Relaxed structures from a DFT study of these cases:
- tetrakis(dimethylamido)hafnium adsorbed on a full inhibitor layer of hexamethyldisilazane (bound by SiMe3(NHSiMe3) → Si2C6H18N* + ½ H2; 2.0 per nm²) on bare W(110)
- the reaction [C6H17NSi2]H* + Hf(NMe2)4 → [C6H17NSi2]Hf(NMe2)3* + HNMe2 (Hf(NMe2)4 = tetrakis(dimethylamido)hafnium) at a full inhibitor layer of hexamethyldisilazane (bound by SiMe3(NHSiMe3) → Si2C6H18N* + ½ H2; 2.0 per nm²) on bare W(110)
- the reaction Hf(NMe2)4 → C8H23HfN4* + H* (by C-H scission; Hf(NMe2)4 = tetrakis(dimethylamido)hafnium) at a full inhibitor layer of hexamethyldisilazane (bound by SiMe3(NHSiMe3) → Si2C6H18N* + ½ H2; 2.0 per nm²) on bare W(110)
- the reaction Hf(NMe2)4 → Hf(NMe2)3* + NMe2* (Hf(NMe2)4 = tetrakis(dimethylamido)hafnium) at a full inhibitor layer of hexamethyldisilazane (bound by SiMe3(NHSiMe3) → Si2C6H18N* + ½ H2; 2.0 per nm²) on bare W(110)
- the reaction Hf(NMe2)4 → C8H23HfN4* + H* (by C-H scission; Hf(NMe2)4 = tetrakis(dimethylamido)hafnium) at a full inhibitor layer of hexamethyldisilazane (bound by SiMe3(NHSiMe3) → Si2C6H18N* + ½ H2; 2.0 per nm²), less one molecule per cell, on bare W(110)

They can include metastable forms and reference structures, such as a clean host or a free molecule. Learned potentials proposed many of the starting structures, and made any amorphous part.

A slab (C20H60HfN6Si4W84), relaxed in r2SCAN+rVV10 with the first 42 atoms held:
175
Lattice="12.9382 0 0 -5.9863 11.47 0 0 0 30" pbc="T T F"
W 3.862 0.273 6
W 11.586 0.819 6
W 6.373 1.365 6
W 1.159 1.912 6
W 8.883 2.458 6
W 3.669 3.004 6
W -1.545 3.55 6
W 6.179 4.096 6
W 0.965 4.643 6
W 8.69 5.189 6
W 3.476 5.735 6
W -1.738 6.281 6
W 5.986 6.827 6
W 0.772 7.374 6
W 8.497 7.92 6
W 3.283 8.466 6
W -1.931 9.012 6
W 5.793 9.558 6
W 0.579 10.104 6
W -4.635 10.651 6
W 3.09 11.197 6
W 0 0 8.235
W 7.724 0.546 8.235
W 2.51 1.092 8.235
W 10.235 1.639 8.235
W 5.021 2.185 8.235
W -0.193 2.731 8.235
W 7.531 3.277 8.235
W 2.317 3.823 8.235
W 10.042 4.37 8.235
W 4.828 4.916 8.235
W -0.386 5.462 8.235
W 7.338 6.008 8.235
W 2.124 6.554 8.235
W -3.09 7.101 8.235
W 4.635 7.647 8.235
W -0.579 8.193 8.235
W 7.145 8.739 8.235
W 1.931 9.285 8.235
W -3.283 9.832 8.235
W 4.441 10.378 8.235
W -0.772 10.924 8.235
W 0.775 7.36 10.447
W -4.648 10.629 10.45
W 3.845 0.27 10.463
W 11.584 0.806 10.489
W 6.37 1.368 10.464
W 1.161 1.904 10.47
W 8.859 2.449 10.456
W 3.67 3.008 10.468
W -1.559 3.539 10.47
W 6.176 4.098 10.462
W 0.964 4.64 10.468
W 8.7 5.205 10.475
W 3.475 5.733 10.465
W -1.734 6.281 10.478
W 5.994 6.843 10.481
W 8.507 7.932 10.505
W 3.292 8.482 10.478
W -1.932 8.996 10.483
W 5.798 9.561 10.493
W 0.586 10.109 10.466
W 3.099 11.214 10.501
W 2.538 1.125 12.614
W 5.014 2.201 12.622
W 7.539 3.282 12.596
W 10.054 4.365 12.602
W 4.82 4.912 12.634
W -0.392 5.479 12.64
W 7.319 5.997 12.605
W 2.112 6.535 12.608
W 4.623 7.618 12.603
W -0.61 8.188 12.628
W 1.936 9.271 12.586
W -0.771 10.954 12.611
W -5.954 11.46 12.629
W 7.704 0.551 12.747
W 10.239 1.626 12.72
W -0.144 2.784 12.653
W 2.328 3.831 12.653
W -3.296 9.844 12.707
W -3.137 7.015 12.808
W 7.143 8.755 12.777
W 4.403 10.305 12.794
C 11.977 1.348 14.068
C -1.503 9.683 14.125
H -0.481 2.347 14.483
H -1.069 8.668 14.487
H 6.709 0.203 14.599
H 6.276 8.392 14.66
Si 9.399 0.611 14.896
Si -3.997 8.912 14.947
H 1.22 9.315 14.938
H 12.048 0.802 15.014
N -3.194 7.279 15.098
H -1.462 10.227 15.074
N 4.145 10.405 15.106
H -2.19 7.447 15.202
C 7.543 0.48 15.304
H 8.113 4.234 15.382
H 4.58 7.098 15.352
C 7.118 8.579 15.382
H 5.112 10.52 15.416
H -1.786 4.44 15.579
H 7.247 1.442 15.718
H 4.776 1.788 15.729
H 1.502 7.739 15.661
H 7.05 5.568 15.773
C 1.632 8.811 15.825
H 1.147 1.535 15.888
H 7.085 7.685 16.005
H 6.787 9.432 15.983
C 7.931 5.019 16.121
H 1.459 11.191 16.079
Si 3.421 9.191 16.222
H -3.483 11.011 16.223
H 9.379 2.623 16.292
C 4.301 7.547 16.313
C 9.86 1.65 16.409
Si 9.446 6.072 16.384
H 10.928 1.825 16.512
H 1.932 2.977 16.533
H 4.144 3.236 16.524
C -1.939 5.044 16.48
C -3.509 9.947 16.474
C 4.845 2.404 16.646
H 0.18 2.86 16.582
H -1.055 5.681 16.593
C 1.105 2.275 16.703
H 5.855 2.845 16.668
H 0.984 9.107 16.659
H 3.578 6.858 16.764
H -2.52 9.671 16.846
H 5.177 7.572 16.96
H 7.667 4.546 17.074
H -0.527 11.304 17.229
H 9.484 1.198 17.33
H -1.975 4.369 17.339
H -4.221 9.809 17.291
H 12.868 0.048 17.506
N 4.561 1.649 17.847
C 3.519 9.917 17.949
N 1.193 1.664 18.014
C 9.238 6.957 18.024
C 5.493 0.569 18.052
H 6.533 0.932 18.111
H 8.332 7.564 18.069
H 2.804 10.726 18.111
H 4.517 10.301 18.177
C 0.073 0.805 18.3
H 2.015 5.713 18.298
H -2.852 7.604 18.258
H 12.07 1.367 18.375
H 4.437 5.483 18.71
H 3.295 9.131 18.677
H 9.166 6.205 18.816
H 0.915 4.477 18.934
H 5.276 0.039 18.983
Hf 2.922 2.082 18.992
C 1.842 5.018 19.137
H 0.221 0.274 19.243
N 2.945 4.095 19.302
H -3.192 10.852 19.386
C 4.197 4.79 19.532
H 5.025 4.08 19.614
H 1.688 5.632 20.037
H 4.17 5.381 20.46
C -3.092 11.058 20.462
N 3.004 1.013 20.708
H -2.208 10.506 20.815
H -3.975 10.621 20.953
C 3.136 1.328 22.11
H 3.212 2.407 22.248
H 4.032 0.863 22.548
H 2.271 0.972 22.688

A slab (C12H36N2Si4W84), relaxed in r2SCAN+rVV10 with the first 42 atoms held:
138
Lattice="12.9382 0 0 -5.9863 11.47 0 0 0 27.5" pbc="T T F"
W 3.862 0.273 6
W 11.586 0.819 6
W 6.373 1.365 6
W 1.159 1.912 6
W 8.883 2.458 6
W 3.669 3.004 6
W -1.545 3.55 6
W 6.179 4.096 6
W 0.965 4.643 6
W 8.69 5.189 6
W 3.476 5.735 6
W -1.738 6.281 6
W 5.986 6.827 6
W 0.772 7.374 6
W 8.497 7.92 6
W 3.283 8.466 6
W -1.931 9.012 6
W 5.793 9.558 6
W 0.579 10.104 6
W -4.635 10.651 6
W 3.09 11.197 6
W 0 0 8.235
W 7.724 0.546 8.235
W 2.51 1.092 8.235
W 10.235 1.639 8.235
W 5.021 2.185 8.235
W -0.193 2.731 8.235
W 7.531 3.277 8.235
W 2.317 3.823 8.235
W 10.042 4.37 8.235
W 4.828 4.916 8.235
W -0.386 5.462 8.235
W 7.338 6.008 8.235
W 2.124 6.554 8.235
W -3.09 7.101 8.235
W 4.635 7.647 8.235
W -0.579 8.193 8.235
W 7.145 8.739 8.235
W 1.931 9.285 8.235
W -3.283 9.832 8.235
W 4.441 10.378 8.235
W -0.772 10.924 8.235
W 0.777 7.363 10.445
W -4.641 10.64 10.434
W 3.858 0.27 10.472
W 11.583 0.806 10.492
W 6.375 1.361 10.472
W 1.163 1.907 10.471
W 8.867 2.455 10.463
W 3.674 3.006 10.467
W -1.561 3.54 10.481
W 6.182 4.098 10.466
W 0.963 4.639 10.465
W 8.701 5.203 10.489
W 3.474 5.735 10.463
W -1.74 6.281 10.489
W 5.986 6.83 10.473
W 8.498 7.92 10.486
W 3.29 8.483 10.483
W -1.944 9 10.476
W 5.795 9.56 10.478
W 0.582 10.105 10.476
W 3.094 11.215 10.508
W 2.542 1.121 12.616
W 5.011 2.197 12.636
W 7.54 3.281 12.596
W 10.055 4.37 12.637
W 4.822 4.896 12.621
W -0.399 5.473 12.643
W 7.321 6.013 12.633
W 2.11 6.543 12.591
W 4.646 7.622 12.63
W -0.609 8.178 12.612
W 7.154 8.738 12.632
W 1.912 9.279 12.61
W -3.292 9.828 12.634
W -0.783 10.973 12.629
W -5.943 11.446 12.619
W 7.705 0.541 12.723
W 10.258 1.62 12.748
W -0.139 2.785 12.658
W 2.336 3.828 12.652
W -3.151 7.063 12.82
W 4.407 10.301 12.802
C 12.05 1.343 14.085
C -1.68 9.634 14.257
H -0.416 2.334 14.514
H -0.947 8.766 14.513
H -1.138 10.521 14.706
H 6.88 0.392 14.805
Si 9.544 0.623 14.994
H 12.129 0.775 15.015
H 1.25 9.414 15.018
N 4.194 10.356 15.042
H -1.948 6.97 15.131
H 5.186 7.543 15.13
N -2.919 7.294 15.227
H 9.695 3.961 15.254
H 7.042 5.735 15.263
H 7.572 9.224 15.333
H 5.181 10.408 15.312
C 7.709 0.642 15.506
H 3.66 6.721 15.453
Si -2.873 9.034 15.612
H 7.514 1.67 15.824
C 4.348 7.474 15.843
H 1.384 7.877 15.866
C 1.657 8.933 15.922
H -4.641 10.739 15.862
C -4.602 9.654 15.986
C 10.047 4.5 16.143
H -1.8 4.555 16.089
Si 3.504 9.107 16.123
C 7.418 6.107 16.224
H 10.932 2.187 16.437
Si 9.26 6.153 16.376
H 6.994 7.097 16.387
H 1.567 11.447 16.358
C 10.322 1.306 16.605
H 4.775 7.082 16.77
H 1.134 9.384 16.769
H 9.786 3.886 17.007
H 7.017 5.443 16.997
H -4.836 9.415 17.031
H 10.962 0.545 17.058
H -1.58 10.476 17.12
H -0.983 8.823 17.224
C -1.89 9.426 17.168
H 9.55 1.556 17.337
C 3.854 9.63 17.888
C -3.316 6.659 18.146
H -2.45 9.289 18.091
H 4.925 9.757 18.071
H 3.355 10.559 18.169
H -2.25 6.776 18.349
H -3.824 7.576 18.449
H 3.503 8.844 18.562
H 9.25 5.859 18.794

A slab (C12H36N2Si4W84), relaxed in r2SCAN+rVV10 with the first 42 atoms held:
138
Lattice="12.9382 0 0 -5.9863 11.47 0 0 0 27.5" pbc="T T F"
W 3.862 0.273 6
W 11.586 0.819 6
W 6.373 1.365 6
W 1.159 1.912 6
W 8.883 2.458 6
W 3.669 3.004 6
W -1.545 3.55 6
W 6.179 4.096 6
W 0.965 4.643 6
W 8.69 5.189 6
W 3.476 5.735 6
W -1.738 6.281 6
W 5.986 6.827 6
W 0.772 7.374 6
W 8.497 7.92 6
W 3.283 8.466 6
W -1.931 9.012 6
W 5.793 9.558 6
W 0.579 10.104 6
W -4.635 10.651 6
W 3.09 11.197 6
W 0 0 8.235
W 7.724 0.546 8.235
W 2.51 1.092 8.235
W 10.235 1.639 8.235
W 5.021 2.185 8.235
W -0.193 2.731 8.235
W 7.531 3.277 8.235
W 2.317 3.823 8.235
W 10.042 4.37 8.235
W 4.828 4.916 8.235
W -0.386 5.462 8.235
W 7.338 6.008 8.235
W 2.124 6.554 8.235
W -3.09 7.101 8.235
W 4.635 7.647 8.235
W -0.579 8.193 8.235
W 7.145 8.739 8.235
W 1.931 9.285 8.235
W -3.283 9.832 8.235
W 4.441 10.378 8.235
W -0.772 10.924 8.235
W 0.775 7.36 10.447
W 3.845 0.269 10.463
W 11.583 0.807 10.494
W 6.372 1.367 10.464
W 1.161 1.905 10.472
W 8.861 2.45 10.459
W 3.671 3.007 10.467
W -1.558 3.538 10.472
W 6.177 4.098 10.46
W 0.964 4.639 10.468
W 8.7 5.203 10.474
W 3.474 5.733 10.464
W -1.733 6.281 10.476
W 5.993 6.843 10.478
W 8.505 7.931 10.502
W 3.291 8.483 10.478
W -1.933 8.996 10.484
W 5.797 9.563 10.491
W 0.585 10.108 10.466
W -4.649 10.629 10.45
W 3.099 11.215 10.505
W 2.542 1.123 12.612
W 5.015 2.202 12.615
W 7.541 3.283 12.597
W 10.057 4.363 12.602
W 4.822 4.911 12.631
W -0.392 5.479 12.636
W 7.318 5.995 12.599
W 2.111 6.537 12.607
W 4.618 7.618 12.598
W -0.611 8.188 12.627
W 1.931 9.275 12.591
W -0.77 10.955 12.614
W -5.954 11.458 12.631
W 7.703 0.551 12.742
W 10.244 1.626 12.738
W -0.14 2.781 12.659
W 2.33 3.83 12.653
W -3.299 9.842 12.705
W -3.137 7.014 12.8
W 7.138 8.754 12.777
W 4.398 10.308 12.8
C 12.001 1.353 14.087
C -1.514 9.679 14.121
H -0.439 2.339 14.51
H -1.081 8.665 14.486
H 6.709 0.287 14.648
H 6.243 8.338 14.631
Si 9.399 0.62 14.928
Si -4.03 8.884 14.931
H 1.219 9.387 14.939
H 12.073 0.783 15.016
N -3.202 7.268 15.09
H -1.467 10.23 15.064
N 4.13 10.4 15.113
H -2.202 7.453 15.196
C 7.535 0.545 15.364
H 8.19 4.155 15.391
H 4.508 7.073 15.407
C 7.086 8.521 15.355
H 5.098 10.511 15.422
H -1.714 4.481 15.564
H 1.478 7.774 15.597
H 7.271 1.532 15.748
H 7.099 5.488 15.688
C 1.613 8.837 15.806
H 7.067 7.61 15.953
H 6.742 9.352 15.975
C 7.969 4.963 16.095
Si 3.396 9.2 16.236
H -3.656 11.003 16.171
H 1.42 11.277 16.158
H 9.631 2.648 16.296
Si 9.46 6.049 16.371
C 4.268 7.556 16.361
C -3.586 9.947 16.446
C 9.93 1.611 16.456
C -1.894 5.073 16.468
H 11.004 1.609 16.638
H -1.036 5.744 16.587
H 0.956 9.102 16.643
H -2.57 9.761 16.796
H 3.559 6.889 16.865
H 5.168 7.599 16.973
H 7.668 4.519 17.05
H -1.903 4.392 17.324
H -4.264 9.761 17.281
H 9.421 1.25 17.352
C 9.225 6.937 18.004
C 3.476 9.937 17.959
H 8.292 7.501 18.052
H 2.769 10.754 18.109
H -2.895 7.627 18.219
H 4.474 10.314 18.198
H 3.238 9.158 18.688
H 9.199 6.194 18.807

A slab (C20H60HfN6Si4W84), relaxed in r2SCAN+rVV10 with the first 42 atoms held:
175
Lattice="12.9382 0 0 -5.9863 11.47 0 0 0 30" pbc="T T F"
W 3.862 0.273 6
W 11.586 0.819 6
W 6.373 1.365 6
W 1.159 1.912 6
W 8.883 2.458 6
W 3.669 3.004 6
W -1.545 3.55 6
W 6.179 4.096 6
W 0.965 4.643 6
W 8.69 5.189 6
W 3.476 5.735 6
W -1.738 6.281 6
W 5.986 6.827 6
W 0.772 7.374 6
W 8.497 7.92 6
W 3.283 8.466 6
W -1.931 9.012 6
W 5.793 9.558 6
W 0.579 10.104 6
W -4.635 10.651 6
W 3.09 11.197 6
W 0 0 8.235
W 7.724 0.546 8.235
W 2.51 1.092 8.235
W 10.235 1.639 8.235
W 5.021 2.185 8.235
W -0.193 2.731 8.235
W 7.531 3.277 8.235
W 2.317 3.823 8.235
W 10.042 4.37 8.235
W 4.828 4.916 8.235
W -0.386 5.462 8.235
W 7.338 6.008 8.235
W 2.124 6.554 8.235
W -3.09 7.101 8.235
W 4.635 7.647 8.235
W -0.579 8.193 8.235
W 7.145 8.739 8.235
W 1.931 9.285 8.235
W -3.283 9.832 8.235
W 4.441 10.378 8.235
W -0.772 10.924 8.235
W -4.649 10.633 10.443
W 3.847 0.263 10.453
W 11.582 0.809 10.494
W 6.37 1.362 10.464
W 1.164 1.922 10.477
W 8.865 2.457 10.459
W 3.673 3.014 10.469
W -1.561 3.544 10.478
W 6.184 4.099 10.455
W 0.967 4.639 10.474
W 8.702 5.207 10.48
W 3.467 5.722 10.475
W -1.734 6.279 10.478
W 5.993 6.838 10.476
W 0.781 7.355 10.46
W 8.502 7.934 10.506
W 3.292 8.481 10.474
W -1.93 8.99 10.48
W 5.798 9.569 10.49
W 0.586 10.101 10.465
W 3.097 11.218 10.506
W 0.026 0.011 12.628
W 2.55 1.087 12.582
W 5.023 2.156 12.583
W 7.556 3.289 12.595
W 10.043 4.381 12.623
W -0.4 5.476 12.637
W 7.312 6.039 12.617
W 2.14 6.532 12.617
W 4.644 7.659 12.591
W -0.618 8.171 12.621
W 1.941 9.271 12.595
W -0.757 10.93 12.615
W 7.709 0.534 12.72
W 10.224 1.645 12.736
W -0.169 2.795 12.653
W 4.81 4.938 12.666
W 7.127 8.773 12.741
W -3.286 9.848 12.706
W 2.333 3.801 12.812
W -3.147 7.049 12.814
W 4.402 10.32 12.808
H 5.866 3.513 13.66
C 12.001 1.346 14.083
C -1.485 9.652 14.133
H -0.489 2.373 14.495
H -1.087 8.617 14.482
C 3.263 4.891 14.568
H 6.754 0.326 14.719
H 6.298 8.644 14.782
H 1.279 9.508 14.828
Si 9.426 0.662 14.944
H 4.339 4.965 14.867
H 12.047 0.822 15.041
N 2.596 3.644 15.005
H 2.772 5.795 14.975
H 6.667 6.147 15.037
Si -3.969 8.996 14.965
H 4.499 2.67 15.14
N -3.323 7.285 15.083
H -1.425 10.178 15.089
N 4.139 10.426 15.093
H 3.085 1.597 15.194
H -2.25 4.552 15.245
H -2.335 7.341 15.336
C 7.57 0.611 15.428
H 4.596 7.229 15.447
H 5.107 10.52 15.407
C 3.469 2.573 15.511
H 1.457 7.897 15.544
C 7.135 8.905 15.473
H 9.226 3.697 15.684
H -0.452 5.649 15.663
C 1.607 8.96 15.729
H 7.327 1.626 15.752
H 6.993 4.609 15.829
C 7.129 5.688 15.926
H 6.922 9.905 15.865
C 9.897 4.493 16.005
Si 8.936 6.068 16.186
Si 3.368 9.288 16.226
H -0.425 7.294 16.292
H 7.039 8.191 16.292
H 1.447 11.402 16.272
H 10.887 2.162 16.381
C 4.259 7.664 16.393
H -3.152 10.926 16.354
H 0.905 9.276 16.507
C -3.338 9.867 16.55
H 1.303 1.248 16.58
C 10.096 1.438 16.559
H 3.54 2.561 16.621
C -0.386 6.236 16.59
H 6.546 6.033 16.782
Hf 1.744 4.17 16.919
H 10.37 4.181 16.938
H 3.544 6.97 16.851
H -2.403 9.43 16.91
H 4.737 4.716 17.014
H 9.306 1.928 17.132
H 5.114 7.744 17.064
H 10.498 0.642 17.186
H -1.274 6.02 17.197
H -0.242 0.868 17.323
N 0.826 5.932 17.316
H -4.07 9.797 17.359
C 0.699 1.41 17.479
N 0.461 2.825 17.706
C 9.079 6.727 17.944
C 3.385 9.974 17.977
C 4.575 4.501 18.072
H 8.359 7.528 18.13
H 2.787 10.875 18.119
H -2.87 7.114 18.193
H 0.934 7.828 18.236
H 1.217 0.937 18.327
H 5.197 3.629 18.333
N 3.175 4.271 18.35
H 4.4 10.185 18.325
C 0.958 6.76 18.495
H 11.484 2.598 18.57
H 4.961 5.363 18.637
H 8.852 5.916 18.644
H 2.979 9.197 18.632
C -0.479 3.053 18.784
H -0.628 4.124 18.94
H 1.898 6.551 19.006
H 0.132 6.588 19.205
H -0.119 2.619 19.73
C 2.946 4.006 19.754
H 1.883 3.859 19.954
H 3.482 3.106 20.091
H 3.293 4.842 20.379

A slab (C20H60HfN6Si4W84), relaxed in r2SCAN+rVV10 with the first 42 atoms held:
175
Lattice="12.9382 0 0 -5.9863 11.47 0 0 0 30" pbc="T T F"
W 3.862 0.273 6
W 11.586 0.819 6
W 6.373 1.365 6
W 1.159 1.912 6
W 8.883 2.458 6
W 3.669 3.004 6
W -1.545 3.55 6
W 6.179 4.096 6
W 0.965 4.643 6
W 8.69 5.189 6
W 3.476 5.735 6
W -1.738 6.281 6
W 5.986 6.827 6
W 0.772 7.374 6
W 8.497 7.92 6
W 3.283 8.466 6
W -1.931 9.012 6
W 5.793 9.558 6
W 0.579 10.104 6
W -4.635 10.651 6
W 3.09 11.197 6
W 0 0 8.235
W 7.724 0.546 8.235
W 2.51 1.092 8.235
W 10.235 1.639 8.235
W 5.021 2.185 8.235
W -0.193 2.731 8.235
W 7.531 3.277 8.235
W 2.317 3.823 8.235
W 10.042 4.37 8.235
W 4.828 4.916 8.235
W -0.386 5.462 8.235
W 7.338 6.008 8.235
W 2.124 6.554 8.235
W -3.09 7.101 8.235
W 4.635 7.647 8.235
W -0.579 8.193 8.235
W 7.145 8.739 8.235
W 1.931 9.285 8.235
W -3.283 9.832 8.235
W 4.441 10.378 8.235
W -0.772 10.924 8.235
W -4.653 10.632 10.439
W 3.847 0.26 10.457
W 11.582 0.809 10.494
W 6.37 1.361 10.467
W 1.166 1.919 10.476
W 8.864 2.459 10.459
W 3.677 3.013 10.469
W -1.562 3.545 10.477
W 6.186 4.101 10.455
W 0.968 4.637 10.473
W 8.702 5.208 10.481
W 3.469 5.72 10.478
W -1.73 6.28 10.477
W 5.994 6.839 10.476
W 0.785 7.349 10.451
W 8.504 7.934 10.507
W 3.291 8.48 10.476
W -1.927 8.987 10.481
W 5.796 9.568 10.488
W 0.592 10.097 10.467
W 3.095 11.219 10.509
W 0.028 0.008 12.626
W 2.543 1.092 12.577
W 5.025 2.161 12.593
W 7.557 3.293 12.597
W 10.043 4.385 12.622
W -0.399 5.466 12.636
W 7.316 6.04 12.617
W 2.125 6.539 12.617
W 4.637 7.662 12.593
W -0.584 8.172 12.616
W 1.941 9.276 12.602
W -0.745 10.965 12.618
W 7.714 0.544 12.719
W 10.231 1.647 12.739
W -0.166 2.792 12.651
W 4.809 4.938 12.667
W 7.12 8.766 12.734
W -3.29 9.85 12.702
W 2.331 3.805 12.813
W -3.131 7.06 12.821
W 4.403 10.327 12.811
H 5.867 3.515 13.671
C 12.019 1.339 14.086
C -1.505 9.524 14.063
H -0.481 2.368 14.496
H -1.073 10.56 14.455
C 3.254 4.901 14.572
H 6.791 0.42 14.751
H 6.288 8.631 14.792
H 1.285 9.561 14.82
H 4.329 4.971 14.874
Si 9.46 0.685 14.962
H 12.073 0.816 15.043
N 2.579 3.657 15.005
H 2.763 5.807 14.973
H 6.668 6.169 15.02
Si -3.994 8.992 14.952
H -1.449 9.034 15.037
N -3.333 7.286 15.087
N 4.144 10.434 15.093
H 3.065 1.614 15.221
H 4.481 2.682 15.162
H -2.294 4.513 15.286
H -2.342 7.335 15.331
H 5.114 10.51 15.403
C 7.613 0.676 15.46
C 3.449 2.592 15.527
H 4.569 7.244 15.459
H 1.43 7.949 15.545
C 7.12 8.904 15.481
H -0.452 5.569 15.639
C 1.594 9.011 15.727
H 7.404 1.699 15.783
H 9.181 3.693 15.781
H 6.975 4.632 15.823
C 7.116 5.711 15.917
H 6.909 9.909 15.857
C 9.866 4.493 16.061
H -0.416 7.256 16.145
Si 8.92 6.082 16.201
Si 3.356 9.313 16.233
H -3.016 10.932 16.215
H 7.453 0.004 16.306
H 7.03 8.204 16.312
H 10.932 2.195 16.385
C 4.234 7.682 16.405
C -0.391 6.221 16.522
H 0.888 9.343 16.495
C -3.323 9.921 16.49
C 10.174 1.439 16.569
H 3.516 2.592 16.639
H 1.368 1.262 16.658
H 6.519 6.064 16.76
Hf 1.764 4.212 16.925
H 3.519 6.991 16.867
H -2.451 9.423 16.921
H 10.35 4.212 16.998
H 4.796 4.665 17.03
H -1.288 6.056 17.13
H 5.092 7.763 17.074
H 10.629 0.641 17.157
H 9.39 1.881 17.188
N 0.806 5.958 17.283
H -4.08 9.993 17.276
H -0.185 0.885 17.386
C 0.748 1.442 17.541
N 0.489 2.861 17.725
C 9.055 6.767 17.948
C 3.383 10.011 17.979
C 4.607 4.514 18.094
H 8.387 7.617 18.103
H 2.812 10.931 18.11
H -2.875 7.095 18.212
H 0.855 7.878 18.157
H 4.402 10.195 18.331
H 1.257 0.999 18.41
H 5.184 3.632 18.414
N 3.194 4.361 18.354
C 0.905 6.819 18.442
H 11.515 2.623 18.592
H 5.02 5.388 18.62
H 2.949 9.252 18.637
H 8.764 5.988 18.659
C -0.457 3.104 18.794
H -0.63 4.176 18.914
H 1.846 6.648 18.965
H 0.078 6.641 19.15
H -0.092 2.708 19.755
C 2.926 4.179 19.765
H 1.853 4.095 19.951
H 3.409 3.273 20.158
H 3.301 5.029 20.354
